Relaxed structures: amorphous Fe68Zr20P12

A learned potential made each cell by melting and quenching, and DFT then relaxed it at 0 K.

A cell of the glass, with its volume free (68 Fe, 12 P and 20 Zr atoms), relaxed in r2SCAN:
100
Lattice="11.1948 0 0 0 11.1948 0 0 0 11.1948" pbc="T T T"
Fe 4.879 2.229 0.115
Fe 6.755 6.387 0.127
P 4.504 9.906 0.105
Zr 8.322 10.585 0.302
Fe 3.163 0.56 0.398
Zr 0.312 4.462 0.409
Fe 8.745 3.762 0.796
Fe 2.429 6.129 1.028
Fe 0.293 7.316 1.136
Fe 10.869 1.833 1.366
Zr 4.468 4.547 1.495
Zr 4.847 7.643 1.494
Fe 6.016 0.353 1.61
Fe 2.185 2.496 1.65
P 7.615 7.964 1.561
Fe 9.342 6.002 1.704
Zr 1.017 10.268 1.688
Fe 6.574 3.04 1.888
Fe 9.76 8.915 1.9
Fe 8.465 1.654 1.973
Fe 3.939 10.029 2.298
Fe 6.999 5.543 2.375
P 9.955 0.027 2.489
Fe 4.523 1.957 2.6
Fe 2.389 8.027 2.622
Fe 10.447 3.696 2.828
P 2.799 0.622 2.919
Fe 6.417 9.389 3
P 0.22 8.387 3.438
Fe 0.703 1.339 3.467
Fe 2.577 3.9 3.461
Fe 8.126 3.899 3.625
Zr 0.793 5.854 3.63
Fe 3.563 6.152 3.589
Fe 8.134 10.721 3.795
Fe 6.82 1.62 3.886
P 6.048 6.937 3.896
Zr 8.83 7.507 3.983
Fe 4.354 8.52 4.208
Zr 5.343 3.938 4.352
Fe 10.643 10.301 4.528
Zr 9.523 1.771 4.628
Zr 2.093 9.995 4.679
Zr 4.974 0.06 4.77
Fe 2.842 1.949 4.819
Fe 0.638 3.345 4.936
Fe 9.69 4.726 5.287
Fe 7.295 5.687 5.447
Fe 6.651 8.766 5.41
Fe 2.474 7.27 5.565
Fe 3.093 4.639 5.738
Fe 4.798 6.584 5.686
Fe 11.187 7.733 5.711
P 8.985 9.574 5.823
Fe 0.629 0.945 5.906
Fe 7.331 0.12 6.053
Zr 7.424 2.818 6.545
Fe 4.474 2.436 6.677
Fe 8.969 7.411 6.685
Fe 2.981 0.416 6.903
Fe 1.981 2.758 6.9
Zr 0.743 5.293 6.92
Fe 5.512 4.697 6.967
Zr 4.202 9.083 7.062
Fe 9.649 0.498 7.181
Fe 10.421 2.914 7.169
Fe 6.419 7.098 7.295
Zr 0.621 9.786 7.387
Fe 8.661 5.21 7.521
Fe 5.46 0.453 7.733
P 1.821 7.522 7.85
Fe 3.853 6.487 7.969
Zr 7.841 9.597 8.173
Fe 0.9 1.064 8.312
Fe 3.5 4.179 8.284
Fe 7.747 0.999 8.732
P 7.955 7.084 8.934
Fe 3.355 1.769 9.017
Fe 5.65 2.746 8.964
Fe 1.193 3.389 9.01
Zr 10.599 7.219 9.011
Fe 10.357 4.505 9.14
Fe 6.239 5.406 9.066
Fe 8.021 3.489 9.16
Fe 10.08 10.468 9.32
Fe 3.332 10.607 9.253
Fe 1.767 5.705 9.613
Zr 5.625 8.19 9.731
Zr 10.03 1.914 9.963
Fe 5.702 0.229 10.105
Fe 1.058 10.951 10.273
Fe 8.734 5.517 10.39
Fe 4.191 5.874 10.351
Zr 2.375 8.322 10.415
Fe 2.957 3.685 10.686
P 1.363 1.922 10.785
Fe 8.764 8.013 10.852
P 10.871 9.089 10.908
Fe 7.316 1.882 10.952
P 6.536 4.095 10.955

A cell of the glass, with its volume free (68 Fe, 12 P and 20 Zr atoms), relaxed in r2SCAN:
100
Lattice="11.2136 0 0 0 11.2136 0 0 0 11.2136" pbc="T T T"
Zr 0.685 4.933 0.225
Fe 7.163 7.291 0.44
P 3.437 5.236 0.545
Fe 9.216 9.446 0.474
Zr 4.479 0.472 0.748
Fe 4.765 7.257 0.665
Fe 11.169 1.983 0.807
Fe 2.297 7.399 0.818
Fe 9.617 7.168 0.937
Fe 2.27 2.778 1.034
Fe 9.37 3.568 1.057
Fe 4.602 3.262 1.227
P 7.989 5.276 1.177
Fe 0.605 9.162 1.343
Fe 1.804 0.249 1.37
Fe 7.029 3.133 1.531
Fe 5.855 5.441 1.901
Fe 3.256 9.186 1.909
P 0.411 6.852 1.982
P 8.024 10.713 2.105
Fe 10.485 11.034 2.078
Fe 0.482 3.689 2.61
Fe 9.961 5.361 2.619
Zr 5.957 8.824 2.669
Fe 7.957 6.903 2.769
Fe 3.273 1.852 2.994
Zr 3.464 5.965 3.06
Fe 0.85 1.46 3.187
Zr 9.105 1.849 3.247
Fe 6.245 0.546 3.35
Fe 7.944 4.341 3.378
Fe 1.469 10.296 3.416
Fe 1.637 7.919 3.534
Zr 10.059 8.556 3.455
Fe 3.989 10.897 3.491
Zr 5.579 3.205 3.836
Fe 0.637 5.736 4.086
Fe 6.338 6.037 4.198
Fe 3.475 8.892 4.529
Fe 8.305 10.645 4.46
Fe 7.583 8.181 4.706
Fe 10.699 10.912 4.761
Fe 10.558 3.68 4.853
Zr 2.313 3.439 5.024
Fe 4.4 1.179 5.299
P 0.166 1.678 5.334
Zr 9.026 5.916 5.311
Fe 2.094 0.529 5.374
P 4.468 5.048 5.418
P 8.35 3.266 5.48
Fe 5.069 7.44 5.465
P 11.177 7.368 5.611
Fe 6.904 1.441 5.72
Fe 1.141 9.333 5.659
Zr 5.966 10.075 5.711
Fe 6.653 4.541 6.108
Zr 2.571 6.723 6.122
Fe 9.349 1.297 6.297
Fe 0.406 5.191 6.472
Zr 9.568 9.343 6.723
Fe 3.355 10.207 6.665
Fe 4.832 3.093 6.832
Fe 0.695 2.774 7.167
Zr 7.086 7.449 7.185
Fe 5.349 0.726 7.505
Fe 2.914 1.636 7.5
Fe 9.767 3.948 7.588
Fe 2.708 4.235 7.716
Fe 4.948 5.526 7.737
Fe 0.843 7.806 7.659
Fe 4.449 8.235 7.7
Fe 9.934 6.735 7.791
Fe 7.878 0.011 7.905
Fe 7.619 5.199 8.05
Zr 0.831 11.089 8.03
Zr 7.314 2.664 8.349
P 2.442 9.039 8.638
Fe 6.126 9.63 8.565
Fe 9.865 1.411 8.677
Fe 0.592 5.217 8.781
Fe 3.775 10.952 9.052
Fe 4.47 2.274 9.274
P 9.663 10.388 9.337
Fe 0.791 2.656 9.437
Zr 3.014 6.61 9.512
Fe 5.964 7.356 9.545
Fe 8.281 8.498 9.537
Fe 6.101 0.293 9.812
Fe 2.83 3.778 10.039
Zr 9.035 5.678 10.018
Zr 11.192 8.164 9.998
P 9.92 3.21 10.102
Fe 2.276 1.153 10.301
Zr 5.753 4.867 10.385
Fe 4.49 9.127 10.496
P 6.192 2.293 10.848
Fe 2.218 9.861 10.797
Fe 0.045 11.043 10.859
Zr 8.528 0.995 11.183
Fe 6.786 9.608 11.18

A cell of the glass, with its volume free (68 Fe, 12 P and 20 Zr atoms), relaxed in r2SCAN:
100
Lattice="11.1946 0 0 0 11.1946 0 0 0 11.1946" pbc="T T T"
Zr 4.394 4.264 0.159
Fe 10.845 3.281 0.424
Fe 5.414 6.98 0.366
Fe 0.056 7.727 0.682
Fe 6.637 2.763 0.77
Zr 9.138 6.225 0.806
Fe 10.882 0.639 0.922
Fe 8.731 1.618 0.908
P 1.718 4.164 0.973
Fe 4.199 10.863 1.042
Fe 6.775 0.121 1.215
Zr 2.487 6.715 1.173
Fe 6.828 5.259 1.278
Zr 1.684 10.006 1.296
Fe 5.684 9.092 1.741
Zr 9.373 9.427 1.788
Fe 4.579 1.83 2.006
Fe 1.374 1.99 2.147
Fe 7.228 7.466 2.266
Fe 8.414 3.78 2.355
P 10.372 2.36 2.518
Fe 4.869 6.408 2.685
Fe 5.708 4.002 2.854
Fe 6.847 1.787 3.04
Zr 0.111 4.863 2.99
Fe 0.576 7.992 2.957
Fe 3.631 8.907 3.013
Zr 3.115 3.829 3.106
Fe 9.036 0.701 3.15
Fe 9.655 6.842 3.39
Fe 5.177 10.991 3.384
Fe 0.174 11.084 3.362
Fe 2.786 0.525 3.482
Fe 7.401 10.292 3.492
Fe 2.673 6.786 3.967
Fe 7.052 5.974 4.089
P 8.174 8.305 4.189
P 9.019 4.886 4.509
Fe 1.783 9.425 4.502
Fe 9.296 2.665 4.635
Fe 4.709 2.192 4.681
Fe 10.346 9.228 4.735
Zr 0.807 2.325 4.83
Fe 7 3.654 4.777
Zr 5.639 8.338 4.968
P 1.815 4.862 5.112
Fe 0.499 6.904 5.107
Zr 4.6 5.295 5.32
Fe 9.609 0.223 5.422
Fe 4.089 10.442 5.535
Zr 7.006 0.967 5.596
P 2.864 1.093 5.865
Fe 10.809 4.633 5.94
Fe 0.702 11.104 5.886
Fe 3.035 8.098 6.029
Fe 8.036 9.618 6.066
Zr 9.032 6.973 6.281
Fe 3.14 3.322 6.389
Fe 0.835 8.567 6.684
Fe 5.716 3.356 6.814
Fe 8.257 4.131 6.77
P 6.009 10.099 7.122
Zr 10 2.047 7.333
Fe 6.609 5.835 7.291
P 4.412 6.9 7.366
Fe 2.332 10.376 7.435
Zr 1.812 5.725 7.584
Fe 1.623 1.682 7.76
P 7.394 2.253 7.934
Zr 10.252 10.001 7.912
Zr 4.599 1.123 7.952
Fe 4.201 9.044 8.146
Fe 7.896 11.181 8.063
Fe 10.164 4.835 8.158
Fe 10.71 7.173 8.218
Fe 4.557 4.835 8.342
Fe 7.869 8.666 8.451
P 2.884 3.353 8.717
Fe 8.381 6.346 9.038
Fe 5.833 7.431 9.131
Fe 0.412 3.237 9.296
Fe 0.951 0.099 9.371
Fe 5.935 3.225 9.405
Zr 1.535 8.384 9.487
Fe 3.664 6.683 9.748
Fe 3.256 10.709 9.848
Fe 10.099 1.255 9.925
Fe 7.323 1.293 10.025
P 6.483 5.404 10.047
Zr 5.907 10.131 9.991
Zr 8.629 3.708 10.08
Fe 2.06 4.882 10.102
Fe 9.649 8.161 10.092
Fe 11.064 5.775 10.183
Fe 8.624 10.537 10.444
P 10.89 9.947 10.717
Fe 4.948 1.424 10.763
Zr 2.26 1.843 10.879
Fe 7.459 8.327 11.104
Fe 3.868 8.719 11.052

A cell of the glass, with its volume free (68 Fe, 12 P and 20 Zr atoms), relaxed in r2SCAN:
100
Lattice="11.1876 0 0 0 11.1876 0 0 0 11.1876" pbc="T T T"
Fe 10.346 0.27 0.003
Zr 2.511 3.329 0.104
Fe 6.094 0.47 0.166
Fe 11.04 4.465 0.164
Fe 9.604 6.482 0.234
Fe 3.746 5.861 0.276
Fe 3.801 8.523 0.39
Fe 3.613 11.113 0.523
P 0.303 2.096 0.73
Fe 5.743 7.11 0.806
Fe 5.09 2.949 0.926
Fe 7.826 8.287 1.031
Zr 10.453 9.137 1.177
Fe 9.37 2.898 1.284
Fe 7.655 5.612 1.331
Fe 8.051 10.83 1.309
Zr 1.128 6.582 1.476
Fe 1.332 0.248 1.594
Fe 7.254 2.216 1.939
P 9.813 4.992 2.127
Fe 5.511 5.103 2.114
Fe 2.115 9.149 2.129
Zr 5.611 9.571 2.293
P 5.257 1.008 2.396
Fe 3.223 4.852 2.407
Fe 3.307 2.353 2.486
Fe 3.821 7.241 2.471
Fe 9.244 7.146 2.665
Zr 10.029 0.677 2.857
Zr 0.636 3.487 2.913
Fe 3.244 11.173 2.914
Fe 6.652 7.198 3.146
Fe 8.317 9.414 3.285
Fe 11.101 8.366 3.748
Fe 7.329 0.557 3.809
Fe 7.748 5.208 3.809
Zr 5.452 3.207 3.957
Fe 0.938 10.529 4.095
Fe 10.352 5.659 4.179
P 2.766 3.928 4.352
Fe 4.643 6.193 4.374
Zr 8.846 2.96 4.634
Zr 1.76 6.411 4.645
Zr 3.285 9.079 4.55
Fe 5.044 0.107 4.728
Zr 2.504 1.408 4.912
Fe 5.824 8.46 5.048
Fe 9.899 10.095 5.224
Fe 11.018 1.33 5.336
Zr 8.578 7.71 5.295
Fe 7.273 10.26 5.739
P 1.028 8.908 5.943
Zr 0.554 3.966 6.042
Fe 6.35 6.286 5.964
Fe 6.39 1.637 6.107
Fe 8.604 5.04 6.247
P 6.563 3.981 6.261
P 10.554 6.209 6.347
Fe 8.85 0.762 6.407
Zr 3.811 4.32 6.62
P 4.987 10.013 6.686
Fe 2.593 10.519 6.72
Zr 3.884 7.463 7.14
Fe 0.095 10.86 7.152
Fe 4.2 1.101 7.264
Fe 1.742 1.672 7.265
Fe 10.624 2.241 7.543
Fe 10.694 8.085 7.532
Fe 8.837 9.619 7.651
Fe 1.47 6.211 7.792
Fe 8.233 6.915 7.792
Fe 6.474 8.502 7.788
Zr 8.186 2.984 8.106
Fe 5.465 3.041 8.23
Fe 6.173 5.464 8.241
Fe 1.568 9.012 8.347
Zr 6.745 0.214 8.489
P 3.213 2.705 8.664
Fe 1.224 3.708 8.717
Fe 9.581 0.562 8.804
Zr 10.179 5.337 8.8
Fe 3.659 5.152 9.111
Zr 3.979 9.981 9.196
Fe 10.729 9.752 9.456
Zr 1.354 0.769 9.616
Fe 5.087 7.232 9.637
P 9.367 7.927 9.557
Fe 2.691 7.437 9.778
Fe 10.363 2.664 9.937
Fe 4.433 1.518 10.06
P 1.505 5.509 10.143
Fe 7.43 6.82 10.145
Fe 0.332 7.49 10.063
P 6.5 2.556 10.207
Fe 8.368 9.968 10.246
Fe 5.853 4.832 10.645
Fe 8.293 4.184 10.718
Fe 6.103 9.273 10.691
Fe 8.345 1.458 10.78
Fe 1.649 9.453 10.915
